Relaxed surfaces of CaZn8Ni3 (C2)

Miller indices refer to the conventional cell with roughly a = 14.4 Å, b = 6.6 Å, c = 10.2 Å, beta = 135.0°. A slab's termination, or an adsorbate's site, needn't be the most stable one. Unless it was free, the lattice is the bulk crystal's, which may come from another functional.

A (001) slab with C added as an adsorbate (1 C, 8 Ca, 24 Ni and 64 Zn atoms), relaxed in r2SCAN with the first 50 atoms held:
97
Lattice="6.6556 0 0 0 14.5571 0 0 0 29.252" pbc="T T F"
Ca 6.644 0.004 6.445
Zn 3.381 14.549 6.609
Zn 2.175 12.151 6.833
Zn 4.538 2.331 6.985
Zn 5.242 4.795 7.125
Zn 0.374 3.028 7.326
Zn 1.499 9.6 7.293
Zn 6.342 11.528 7.306
Zn 2.703 4.128 7.353
Zn 3.979 10.435 7.35
Ni 2.371 1.79 7.922
Ni 4.29 12.74 7.949
Ni 0.712 5.305 8.241
Ni 5.938 9.329 8.271
Zn 5.515 6.901 8.423
Ni 4.59 0.606 8.694
Zn 2.088 13.945 8.682
Ni 1.152 7.747 8.756
Zn 2.959 6.06 8.965
Zn 3.632 8.558 8.973
Zn 0.365 1.279 9.228
Zn 6.242 13.347 9.262
Zn 1.594 3.607 9.846
Ca 4.959 3.668 9.88
Ca 1.671 10.995 9.899
Zn 5.006 11.033 9.857
Zn 2.874 1.299 10.332
Zn 3.75 13.4 10.39
Zn 0.242 6.095 10.515
Zn 6.256 8.58 10.506
Ni 4.484 6.843 10.832
Zn 2.149 7.877 10.98
Ni 1.227 14.035 11.016
Zn 5.445 0.686 11.066
Ni 2.498 5.46 11.379
Ni 4.126 9.222 11.494
Ni 5.8 12.875 11.647
Ni 0.871 1.83 11.679
Zn 2.919 3.098 12.16
Zn 0.471 4.249 12.172
Zn 6.186 10.457 12.168
Zn 3.737 11.617 12.153
Zn 4.62 5.126 12.607
Zn 2.05 9.732 12.726
Zn 1.238 12.344 12.755
Zn 5.465 2.448 12.879
Ca 3.269 0.115 13.321
Zn 3.427 7.421 13.303
Zn 0.099 0.107 13.45
Ca 6.596 7.413 13.431
Zn 2.142 5.074 13.877
Zn 4.573 9.738 14.011
Zn 5.394 12.324 14.011
Zn 1.284 2.442 14.103
Zn 3.765 3.236 14.621
Zn 6.234 4.428 14.59
Zn 0.427 10.461 14.612
Zn 2.89 11.637 14.618
Ni 4.193 5.667 15.086
Ni 2.482 9.212 15.119
Ni 0.841 12.857 15.209
Ni 5.819 2.061 15.29
Zn 2.13 6.835 15.695
Ni 4.562 8.025 15.733
Zn 5.513 14.19 15.706
Ni 1.193 0.74 15.845
Zn 3.658 1.402 16.368
Zn 6.205 6.205 16.412
Zn 0.428 8.683 16.368
Zn 2.902 13.506 16.355
Ca 1.594 3.808 16.895
Zn 4.929 3.839 16.944
Zn 1.702 11.078 16.944
Ca 5.019 11.107 16.889
Zn 3.683 6.176 17.546
Zn 2.94 8.732 17.496
Zn 6.153 1.464 17.658
Zn 0.425 13.43 17.654
Ni 1.267 6.91 18.047
Ni 4.733 14.09 17.985
Zn 5.407 8.104 18.065
Zn 1.865 0.833 18.218
Ni 5.732 5.673 18.791
Ni 0.966 9.329 18.788
Ni 2.629 13.007 18.794
Ni 3.997 1.772 18.921
C 3.507 0.007 19.194
Zn 6.046 3.299 19.42
Zn 3.781 4.372 19.437
Zn 2.978 10.576 19.445
Zn 0.656 11.656 19.444
Zn 4.844 12.363 19.644
Zn 1.92 2.789 19.772
Zn 1.228 5.189 19.764
Zn 5.521 9.885 19.934
Zn 0.052 7.505 20.123
Ca 3.329 7.481 20.291

A (001) slab with C added as an adsorbate (1 C, 8 Ca, 24 Ni and 64 Zn atoms), relaxed in r2SCAN with the first 50 atoms held:
97
Lattice="6.6556 0 0 0 14.5571 0 0 0 29.252" pbc="T T F"
Ca 6.644 0.004 6.445
Zn 3.381 14.549 6.609
Zn 2.175 12.151 6.833
Zn 4.538 2.331 6.985
Zn 5.242 4.795 7.125
Zn 0.374 3.028 7.326
Zn 1.499 9.6 7.293
Zn 6.342 11.528 7.306
Zn 2.703 4.128 7.353
Zn 3.979 10.435 7.35
Ni 2.371 1.79 7.922
Ni 4.29 12.74 7.949
Ni 0.712 5.305 8.241
Ni 5.938 9.329 8.271
Zn 5.515 6.901 8.423
Ni 4.59 0.606 8.694
Zn 2.088 13.945 8.682
Ni 1.152 7.747 8.756
Zn 2.959 6.06 8.965
Zn 3.632 8.558 8.973
Zn 0.365 1.279 9.228
Zn 6.242 13.347 9.262
Zn 1.594 3.607 9.846
Ca 4.959 3.668 9.88
Ca 1.671 10.995 9.899
Zn 5.006 11.033 9.857
Zn 2.874 1.299 10.332
Zn 3.75 13.4 10.39
Zn 0.242 6.095 10.515
Zn 6.256 8.58 10.506
Ni 4.484 6.843 10.832
Zn 2.149 7.877 10.98
Ni 1.227 14.035 11.016
Zn 5.445 0.686 11.066
Ni 2.498 5.46 11.379
Ni 4.126 9.222 11.494
Ni 5.8 12.875 11.647
Ni 0.871 1.83 11.679
Zn 2.919 3.098 12.16
Zn 0.471 4.249 12.172
Zn 6.186 10.457 12.168
Zn 3.737 11.617 12.153
Zn 4.62 5.126 12.607
Zn 2.05 9.732 12.726
Zn 1.238 12.344 12.755
Zn 5.465 2.448 12.879
Ca 3.269 0.115 13.321
Zn 3.427 7.421 13.303
Zn 0.099 0.107 13.45
Ca 6.596 7.413 13.431
Zn 2.145 5.088 13.878
Zn 4.573 9.739 14.01
Zn 5.37 12.353 14.028
Zn 1.285 2.424 14.133
Zn 3.793 3.259 14.59
Zn 6.252 4.439 14.609
Zn 0.416 10.493 14.573
Zn 2.872 11.64 14.582
Ni 4.205 5.678 15.092
Ni 2.465 9.209 15.113
Ni 0.817 12.9 15.203
Ni 5.829 2.067 15.377
Zn 2.121 6.842 15.718
Ni 4.529 8.018 15.739
Zn 5.48 14.206 15.767
Ni 1.183 0.708 15.883
Zn 3.589 1.397 16.26
Zn 0.353 8.673 16.278
Zn 2.905 13.49 16.315
Zn 6.234 6.225 16.475
Zn 1.628 11.069 16.838
Ca 1.644 3.853 16.863
Zn 4.934 3.909 16.911
Ca 4.965 11.121 16.885
Zn 3.724 6.227 17.544
Zn 2.926 8.771 17.472
Zn 0.374 13.526 17.675
Zn 6.311 1.422 17.789
Ni 4.536 14.213 18.031
Zn 5.381 8.148 18.079
Ni 1.338 7.025 18.156
Zn 2.263 0.511 18.41
Ni 4.076 2.158 18.506
Ni 2.542 12.605 18.539
Ni 0.671 9.565 18.604
Ni 5.741 5.769 18.892
C 1.934 8.439 19.343
Zn 6.063 3.387 19.361
Zn 3.741 4.422 19.389
Zn 0.475 11.788 19.446
Zn 1.936 2.671 19.584
Zn 2.835 10.364 19.586
Zn 4.641 12.376 19.606
Zn 1.261 5.156 19.728
Zn 5.345 9.935 19.97
Zn 0.119 7.638 20.191
Ca 3.643 7.264 20.542

A (001) slab with C added as an adsorbate (1 C, 8 Ca, 24 Ni and 64 Zn atoms), relaxed in r2SCAN with the first 50 atoms held:
97
Lattice="6.6556 0 0 0 14.5571 0 0 0 29.252" pbc="T T F"
Ca 6.644 0.004 6.445
Zn 3.381 14.549 6.609
Zn 2.175 12.151 6.833
Zn 4.538 2.331 6.985
Zn 5.242 4.795 7.125
Zn 0.374 3.028 7.326
Zn 1.499 9.6 7.293
Zn 6.342 11.528 7.306
Zn 2.703 4.128 7.353
Zn 3.979 10.435 7.35
Ni 2.371 1.79 7.922
Ni 4.29 12.74 7.949
Ni 0.712 5.305 8.241
Ni 5.938 9.329 8.271
Zn 5.515 6.901 8.423
Ni 4.59 0.606 8.694
Zn 2.088 13.945 8.682
Ni 1.152 7.747 8.756
Zn 2.959 6.06 8.965
Zn 3.632 8.558 8.973
Zn 0.365 1.279 9.228
Zn 6.242 13.347 9.262
Zn 1.594 3.607 9.846
Ca 4.959 3.668 9.88
Ca 1.671 10.995 9.899
Zn 5.006 11.033 9.857
Zn 2.874 1.299 10.332
Zn 3.75 13.4 10.39
Zn 0.242 6.095 10.515
Zn 6.256 8.58 10.506
Ni 4.484 6.843 10.832
Zn 2.149 7.877 10.98
Ni 1.227 14.035 11.016
Zn 5.445 0.686 11.066
Ni 2.498 5.46 11.379
Ni 4.126 9.222 11.494
Ni 5.8 12.875 11.647
Ni 0.871 1.83 11.679
Zn 2.919 3.098 12.16
Zn 0.471 4.249 12.172
Zn 6.186 10.457 12.168
Zn 3.737 11.617 12.153
Zn 4.62 5.126 12.607
Zn 2.05 9.732 12.726
Zn 1.238 12.344 12.755
Zn 5.465 2.448 12.879
Ca 3.269 0.115 13.321
Zn 3.427 7.421 13.303
Zn 0.099 0.107 13.45
Ca 6.596 7.413 13.431
Zn 2.148 5.092 13.853
Zn 4.56 9.749 13.992
Zn 5.378 12.36 14.024
Zn 1.297 2.403 14.157
Zn 3.798 3.29 14.563
Zn 6.264 4.426 14.6
Zn 0.397 10.464 14.609
Zn 2.856 11.653 14.575
Ni 4.234 5.699 15.073
Ni 2.475 9.254 15.126
Ni 0.791 12.872 15.258
Ni 5.812 2.061 15.368
Zn 2.176 6.872 15.633
Ni 4.569 8.081 15.754
Zn 5.464 14.214 15.767
Ni 1.144 0.68 15.922
Zn 3.547 1.456 16.219
Zn 2.921 13.526 16.233
Zn 6.192 6.244 16.447
Zn 0.415 8.688 16.398
Ca 4.968 11.105 16.845
Ca 1.661 3.909 16.864
Zn 4.917 3.927 16.869
Zn 1.663 11.069 16.872
Zn 3.773 6.281 17.543
Zn 2.859 8.776 17.507
Zn 6.298 1.519 17.789
Zn 0.219 13.565 17.84
Ni 1.345 6.845 17.921
Ni 4.438 14.405 17.978
Zn 5.298 8.275 18.11
Zn 2.151 0.707 18.325
Ni 2.495 12.813 18.445
Ni 4.072 2.288 18.488
Ni 0.838 9.046 19.017
Ni 5.814 6.047 19.077
Zn 6.078 3.537 19.326
Zn 0.536 11.512 19.286
Zn 2.857 10.598 19.377
Zn 4.709 12.53 19.411
Zn 3.809 4.607 19.468
Zn 1.997 2.81 19.624
C 0.717 7.123 19.602
Zn 1.322 5.166 19.845
Zn 5.258 10.095 20.011
Ca 3.059 7.623 20.432
Zn 5.98 7.942 20.778

A (001) slab with O added as an adsorbate (8 Ca, 24 Ni, 1 O and 64 Zn atoms), relaxed in r2SCAN with the first 50 atoms held:
97
Lattice="6.6556 0 0 0 14.5571 0 0 0 29.252" pbc="T T F"
Ca 6.644 0.004 6.445
Zn 3.381 14.549 6.609
Zn 2.175 12.151 6.833
Zn 4.538 2.331 6.985
Zn 5.242 4.795 7.125
Zn 0.374 3.028 7.326
Zn 1.499 9.6 7.293
Zn 6.342 11.528 7.306
Zn 2.703 4.128 7.353
Zn 3.979 10.435 7.35
Ni 2.371 1.79 7.922
Ni 4.29 12.74 7.949
Ni 0.712 5.305 8.241
Ni 5.938 9.329 8.271
Zn 5.515 6.901 8.423
Ni 4.59 0.606 8.694
Zn 2.088 13.945 8.682
Ni 1.152 7.747 8.756
Zn 2.959 6.06 8.965
Zn 3.632 8.558 8.973
Zn 0.365 1.279 9.228
Zn 6.242 13.347 9.262
Zn 1.594 3.607 9.846
Ca 4.959 3.668 9.88
Ca 1.671 10.995 9.899
Zn 5.006 11.033 9.857
Zn 2.874 1.299 10.332
Zn 3.75 13.4 10.39
Zn 0.242 6.095 10.515
Zn 6.256 8.58 10.506
Ni 4.484 6.843 10.832
Zn 2.149 7.877 10.98
Ni 1.227 14.035 11.016
Zn 5.445 0.686 11.066
Ni 2.498 5.46 11.379
Ni 4.126 9.222 11.494
Ni 5.8 12.875 11.647
Ni 0.871 1.83 11.679
Zn 2.919 3.098 12.16
Zn 0.471 4.249 12.172
Zn 6.186 10.457 12.168
Zn 3.737 11.617 12.153
Zn 4.62 5.126 12.607
Zn 2.05 9.732 12.726
Zn 1.238 12.344 12.755
Zn 5.465 2.448 12.879
Ca 3.269 0.115 13.321
Zn 3.427 7.421 13.303
Zn 0.099 0.107 13.45
Ca 6.596 7.413 13.431
Zn 2.131 5.081 13.886
Zn 4.57 9.747 14.008
Zn 5.371 12.354 14.034
Zn 1.298 2.404 14.143
Zn 3.792 3.272 14.584
Zn 6.239 4.421 14.584
Zn 0.419 10.493 14.587
Zn 2.867 11.631 14.583
Ni 4.187 5.692 15.084
Ni 2.474 9.211 15.126
Ni 0.805 12.889 15.236
Ni 5.828 2.061 15.353
Zn 2.113 6.834 15.727
Ni 4.547 8.023 15.713
Zn 5.469 14.206 15.774
Ni 1.158 0.694 15.93
Zn 2.927 13.503 16.246
Zn 3.583 1.431 16.254
Zn 0.405 8.686 16.299
Zn 6.214 6.217 16.381
Ca 1.626 3.84 16.881
Zn 4.918 3.914 16.904
Zn 1.666 11.071 16.865
Ca 5.009 11.07 16.899
Zn 2.939 8.726 17.533
Zn 3.665 6.252 17.582
Zn 6.246 1.467 17.764
Zn 0.256 13.554 17.794
Zn 5.428 8.115 18.028
Ni 4.455 14.318 18.014
Ni 1.201 6.973 18.103
Zn 2.161 0.658 18.328
Ni 4.035 2.223 18.529
Ni 2.511 12.794 18.472
Ni 5.744 5.678 18.737
Ni 0.878 9.357 18.694
Zn 2.9 10.589 19.339
Zn 6.054 3.377 19.404
Zn 3.738 4.498 19.428
Zn 0.561 11.648 19.375
Zn 4.704 12.466 19.488
Zn 1.94 2.748 19.667
Zn 1.242 5.209 19.743
Zn 5.429 9.986 19.986
Zn 0.018 7.49 20.205
Ca 3.416 7.537 20.488
O 5.256 8.425 21.099

A (001) slab with O added as an adsorbate (8 Ca, 24 Ni, 1 O and 64 Zn atoms), relaxed in r2SCAN with the first 50 atoms held:
97
Lattice="6.6556 0 0 0 14.5571 0 0 0 29.252" pbc="T T F"
Ca 6.644 0.004 6.445
Zn 3.381 14.549 6.609
Zn 2.175 12.151 6.833
Zn 4.538 2.331 6.985
Zn 5.242 4.795 7.125
Zn 0.374 3.028 7.326
Zn 1.499 9.6 7.293
Zn 6.342 11.528 7.306
Zn 2.703 4.128 7.353
Zn 3.979 10.435 7.35
Ni 2.371 1.79 7.922
Ni 4.29 12.74 7.949
Ni 0.712 5.305 8.241
Ni 5.938 9.329 8.271
Zn 5.515 6.901 8.423
Ni 4.59 0.606 8.694
Zn 2.088 13.945 8.682
Ni 1.152 7.747 8.756
Zn 2.959 6.06 8.965
Zn 3.632 8.558 8.973
Zn 0.365 1.279 9.228
Zn 6.242 13.347 9.262
Zn 1.594 3.607 9.846
Ca 4.959 3.668 9.88
Ca 1.671 10.995 9.899
Zn 5.006 11.033 9.857
Zn 2.874 1.299 10.332
Zn 3.75 13.4 10.39
Zn 0.242 6.095 10.515
Zn 6.256 8.58 10.506
Ni 4.484 6.843 10.832
Zn 2.149 7.877 10.98
Ni 1.227 14.035 11.016
Zn 5.445 0.686 11.066
Ni 2.498 5.46 11.379
Ni 4.126 9.222 11.494
Ni 5.8 12.875 11.647
Ni 0.871 1.83 11.679
Zn 2.919 3.098 12.16
Zn 0.471 4.249 12.172
Zn 6.186 10.457 12.168
Zn 3.737 11.617 12.153
Zn 4.62 5.126 12.607
Zn 2.05 9.732 12.726
Zn 1.238 12.344 12.755
Zn 5.465 2.448 12.879
Ca 3.269 0.115 13.321
Zn 3.427 7.421 13.303
Zn 0.099 0.107 13.45
Ca 6.596 7.413 13.431
Zn 2.135 5.079 13.877
Zn 4.57 9.734 14.016
Zn 5.376 12.353 14.022
Zn 1.303 2.419 14.154
Zn 3.792 3.274 14.586
Zn 6.244 4.413 14.58
Zn 0.416 10.487 14.591
Zn 2.867 11.636 14.581
Ni 4.195 5.69 15.087
Ni 2.471 9.231 15.133
Ni 0.809 12.879 15.24
Ni 5.83 2.045 15.347
Zn 2.138 6.869 15.666
Ni 4.554 8.05 15.779
Zn 5.48 14.201 15.767
Ni 1.17 0.696 15.907
Zn 2.933 13.512 16.247
Zn 3.587 1.442 16.256
Zn 0.388 8.701 16.334
Zn 6.201 6.234 16.355
Ca 1.626 3.908 16.928
Zn 4.947 3.898 16.886
Zn 1.684 11.071 16.885
Ca 4.998 11.098 16.86
Zn 2.923 8.743 17.542
Zn 3.657 6.278 17.573
Zn 6.321 1.466 17.777
Zn 0.326 13.539 17.756
Ni 1.213 6.957 17.982
Ni 4.5 14.33 17.992
Zn 5.437 8.114 18.135
Zn 2.204 0.65 18.333
Ni 4.106 2.196 18.532
Ni 2.607 12.776 18.482
Ni 5.775 5.712 18.709
Ni 0.902 9.402 18.714
Zn 3.803 4.467 19.336
Zn 6.115 3.402 19.385
Zn 2.981 10.566 19.427
Zn 0.641 11.684 19.399
Zn 4.804 12.49 19.479
Zn 1.99 2.745 19.639
Zn 1.268 5.193 19.862
Zn 5.481 9.974 19.89
Zn 0.081 7.608 20.207
Ca 3.254 7.543 20.498
O 1.443 6.644 21.119

A (001) slab (8 Ca, 24 Ni and 64 Zn atoms), relaxed in r2SCAN with the first 50 atoms held:
96
Lattice="6.6556 0 0 0 14.5571 0 0 0 29.252" pbc="T T F"
Ca 6.644 0.004 6.445
Zn 3.381 14.549 6.609
Zn 2.175 12.151 6.833
Zn 4.538 2.331 6.985
Zn 5.242 4.795 7.125
Zn 0.374 3.028 7.326
Zn 1.499 9.6 7.293
Zn 6.342 11.528 7.306
Zn 2.703 4.128 7.353
Zn 3.979 10.435 7.35
Ni 2.371 1.79 7.922
Ni 4.29 12.74 7.949
Ni 0.712 5.305 8.241
Ni 5.938 9.329 8.271
Zn 5.515 6.901 8.423
Ni 4.59 0.606 8.694
Zn 2.088 13.945 8.682
Ni 1.152 7.747 8.756
Zn 2.959 6.06 8.965
Zn 3.632 8.558 8.973
Zn 0.365 1.279 9.228
Zn 6.242 13.347 9.262
Zn 1.594 3.607 9.846
Ca 4.959 3.668 9.88
Ca 1.671 10.995 9.899
Zn 5.006 11.033 9.857
Zn 2.874 1.299 10.332
Zn 3.75 13.4 10.39
Zn 0.242 6.095 10.515
Zn 6.256 8.58 10.506
Ni 4.484 6.843 10.832
Zn 2.149 7.877 10.98
Ni 1.227 14.035 11.016
Zn 5.445 0.686 11.066
Ni 2.498 5.46 11.379
Ni 4.126 9.222 11.494
Ni 5.8 12.875 11.647
Ni 0.871 1.83 11.679
Zn 2.919 3.098 12.16
Zn 0.471 4.249 12.172
Zn 6.186 10.457 12.168
Zn 3.737 11.617 12.153
Zn 4.62 5.126 12.607
Zn 2.05 9.732 12.726
Zn 1.238 12.344 12.755
Zn 5.465 2.448 12.879
Ca 3.269 0.115 13.321
Zn 3.427 7.421 13.303
Zn 0.099 0.107 13.45
Ca 6.596 7.413 13.431
Zn 2.138 5.08 13.874
Zn 4.568 9.747 13.997
Zn 5.38 12.357 14.028
Zn 1.295 2.408 14.148
Zn 3.797 3.279 14.583
Zn 6.245 4.433 14.594
Zn 0.415 10.475 14.601
Zn 2.862 11.631 14.588
Ni 4.198 5.7 15.076
Ni 2.475 9.211 15.106
Ni 0.805 12.871 15.261
Ni 5.829 2.067 15.359
Zn 2.115 6.844 15.687
Ni 4.556 8.054 15.736
Zn 5.482 14.212 15.775
Ni 1.163 0.695 15.934
Zn 2.932 13.51 16.246
Zn 3.581 1.439 16.252
Zn 6.201 6.231 16.423
Zn 0.423 8.688 16.36
Ca 1.631 3.862 16.881
Zn 4.918 3.925 16.909
Zn 1.686 11.048 16.9
Ca 5.002 11.091 16.856
Zn 3.689 6.258 17.526
Zn 2.92 8.746 17.498
Zn 6.268 1.481 17.774
Zn 0.301 13.544 17.788
Ni 4.474 14.337 18.007
Ni 1.258 6.936 18.057
Zn 5.413 8.147 18.072
Zn 2.186 0.634 18.343
Ni 4.029 2.236 18.523
Ni 2.6 12.761 18.48
Ni 5.697 5.748 18.828
Ni 0.96 9.35 18.81
Zn 6.028 3.411 19.398
Zn 3.7 4.513 19.431
Zn 0.638 11.653 19.393
Zn 3.005 10.562 19.467
Zn 4.814 12.487 19.473
Zn 1.914 2.743 19.642
Zn 1.207 5.211 19.768
Zn 5.493 9.933 19.929
Zn 0.05 7.545 20.147
Ca 3.316 7.534 20.318

A (20-1) slab with C added as an adsorbate (1 C, 8 Ca, 24 Ni and 64 Zn atoms), relaxed in r2SCAN with the first 50 atoms held:
97
Lattice="6.6556 0 0 0 14.2342 0 0 0 29.5749" pbc="T T F"
Ca 1.647 3.442 6.45
Zn 4.98 3.473 6.569
Zn 3.861 1.147 6.769
Zn 6.144 5.782 6.753
Zn 0.319 8.101 7.082
Zn 3.056 13.03 7.084
Zn 2.099 6.363 7.32
Zn 5.624 13.611 7.421
Zn 1.351 0.614 7.532
Zn 4.475 7.659 7.537
Ni 5.899 1.705 8.033
Ni 4.114 5.254 8.027
Ni 2.363 8.562 8.305
Ni 0.989 12.558 8.27
Zn 2.878 10.984 8.491
Zn 0.428 10.05 8.563
Zn 3.674 2.771 8.719
Zn 6.256 4.094 8.713
Zn 5.415 11.759 9.155
Ni 1.232 2.28 9.35
Zn 2.119 4.67 9.328
Ni 4.519 9.354 9.298
Zn 3.389 6.941 9.957
Ca 6.583 7.011 9.967
Ca 3.289 14.082 9.992
Zn 0.114 14.169 9.954
Zn 5.467 2.212 10.437
Ni 4.511 4.598 10.394
Ni 1.22 11.679 10.448
Zn 2.068 9.337 10.555
Zn 3.699 11.142 11.039
Zn 0.355 4.044 11.14
Zn 6.2 9.968 11.083
Zn 2.916 2.795 11.164
Ni 5.772 12.342 11.603
Ni 2.485 5.139 11.74
Ni 4.175 8.724 11.674
Ni 0.83 1.651 11.754
Zn 4.607 6.233 12.221
Zn 1.251 13.371 12.225
Zn 5.389 0.476 12.285
Zn 2.092 7.535 12.294
Zn 6.228 8.184 12.922
Zn 3.744 12.807 12.932
Zn 2.856 1.051 13.009
Zn 0.447 5.704 12.997
Ca 4.98 3.367 13.535
Ca 1.653 10.484 13.54
Zn 4.96 10.482 13.504
Zn 1.633 3.368 13.571
Zn 0.42 1.046 14.145
Zn 2.902 5.682 14.142
Zn 3.777 8.142 14.076
Zn 6.183 12.797 14.062
Zn 4.593 0.486 14.845
Zn 5.419 6.303 14.796
Zn 2.054 13.368 14.78
Zn 1.271 7.621 14.866
Ni 5.803 8.708 15.345
Ni 4.148 12.188 15.313
Ni 2.465 1.5 15.446
Ni 0.866 5.135 15.408
Zn 2.915 3.878 15.941
Zn 3.667 9.795 15.935
Zn 6.242 11.062 15.905
Zn 0.397 2.715 16.053
Ni 4.585 2.172 16.634
Zn 5.434 4.535 16.585
Zn 2.124 11.636 16.631
Ni 1.165 9.251 16.704
Ca 3.225 6.84 17.11
Zn 3.452 13.912 17.098
Ca 6.617 14.027 17.091
Zn 0.035 6.913 17.159
Zn 5.426 9.204 17.746
Ni 4.55 11.589 17.71
Zn 2.163 2.024 17.845
Ni 1.322 4.474 17.795
Zn 2.921 9.769 18.372
Zn 0.324 11.103 18.362
Zn 3.742 3.825 18.467
Zn 6.184 2.809 18.622
Ni 4.319 1.275 18.814
Ni 5.621 5.304 18.938
Ni 2.562 12.152 19.032
Ni 0.756 8.632 19.064
C 0.492 4.487 19.349
Zn 4.665 13.228 19.541
Zn 2.291 0.25 19.666
Zn 5.335 7.566 19.746
Zn 1.067 6.344 19.843
Zn 6.374 0.788 20.04
Zn 3.539 5.79 20.033
Zn 0.541 12.707 20.33
Zn 2.789 8.133 20.363
Zn 1.634 10.413 20.517
Ca 4.968 10.431 20.651

A (20-1) slab with C added as an adsorbate (1 C, 8 Ca, 24 Ni and 64 Zn atoms), relaxed in r2SCAN with the first 50 atoms held:
97
Lattice="6.6556 0 0 0 14.2342 0 0 0 29.5749" pbc="T T F"
Ca 1.647 3.442 6.45
Zn 4.98 3.473 6.569
Zn 3.861 1.147 6.769
Zn 6.144 5.782 6.753
Zn 0.319 8.101 7.082
Zn 3.056 13.03 7.084
Zn 2.099 6.363 7.32
Zn 5.624 13.611 7.421
Zn 1.351 0.614 7.532
Zn 4.475 7.659 7.537
Ni 5.899 1.705 8.033
Ni 4.114 5.254 8.027
Ni 2.363 8.562 8.305
Ni 0.989 12.558 8.27
Zn 2.878 10.984 8.491
Zn 0.428 10.05 8.563
Zn 3.674 2.771 8.719
Zn 6.256 4.094 8.713
Zn 5.415 11.759 9.155
Ni 1.232 2.28 9.35
Zn 2.119 4.67 9.328
Ni 4.519 9.354 9.298
Zn 3.389 6.941 9.957
Ca 6.583 7.011 9.967
Ca 3.289 14.082 9.992
Zn 0.114 14.169 9.954
Zn 5.467 2.212 10.437
Ni 4.511 4.598 10.394
Ni 1.22 11.679 10.448
Zn 2.068 9.337 10.555
Zn 3.699 11.142 11.039
Zn 0.355 4.044 11.14
Zn 6.2 9.968 11.083
Zn 2.916 2.795 11.164
Ni 5.772 12.342 11.603
Ni 2.485 5.139 11.74
Ni 4.175 8.724 11.674
Ni 0.83 1.651 11.754
Zn 4.607 6.233 12.221
Zn 1.251 13.371 12.225
Zn 5.389 0.476 12.285
Zn 2.092 7.535 12.294
Zn 6.228 8.184 12.922
Zn 3.744 12.807 12.932
Zn 2.856 1.051 13.009
Zn 0.447 5.704 12.997
Ca 4.98 3.367 13.535
Ca 1.653 10.484 13.54
Zn 4.96 10.482 13.504
Zn 1.633 3.368 13.571
Zn 0.422 1.038 14.135
Zn 3.773 8.149 14.075
Zn 6.184 12.795 14.063
Zn 2.889 5.675 14.162
Zn 4.588 0.479 14.846
Zn 5.401 6.31 14.782
Zn 2.065 13.363 14.781
Zn 1.277 7.622 14.87
Ni 4.158 12.176 15.303
Ni 0.819 5.114 15.376
Ni 5.802 8.709 15.355
Ni 2.446 1.492 15.459
Zn 3.675 9.793 15.947
Zn 6.256 11.057 15.912
Zn 0.388 2.715 16.014
Zn 2.871 3.868 15.972
Zn 5.381 4.495 16.526
Ni 4.526 2.157 16.63
Zn 2.14 11.642 16.638
Ni 1.175 9.257 16.707
Ca 3.252 6.816 17.143
Zn 0.008 6.949 17.104
Zn 3.475 13.899 17.102
Ca 6.642 14.01 17.059
Ni 4.568 11.587 17.704
Ni 1.161 4.528 17.799
Zn 5.438 9.201 17.786
Zn 2.142 2.046 17.876
Zn 2.925 9.783 18.371
Zn 0.348 11.121 18.369
Zn 6.239 2.829 18.497
Zn 3.879 3.683 18.681
Ni 4.378 1.254 18.795
Ni 5.733 5.339 18.755
C 2.385 4.97 18.982
Ni 2.612 12.18 19.039
Ni 0.776 8.694 19.118
Zn 4.748 13.227 19.526
Zn 1.112 6.367 19.624
Zn 2.362 0.268 19.686
Zn 5.452 7.526 19.814
Zn 6.454 0.832 19.973
Zn 3.772 5.813 20.117
Zn 0.595 12.742 20.337
Zn 2.861 8.168 20.367
Zn 1.686 10.453 20.537
Ca 5.015 10.451 20.661
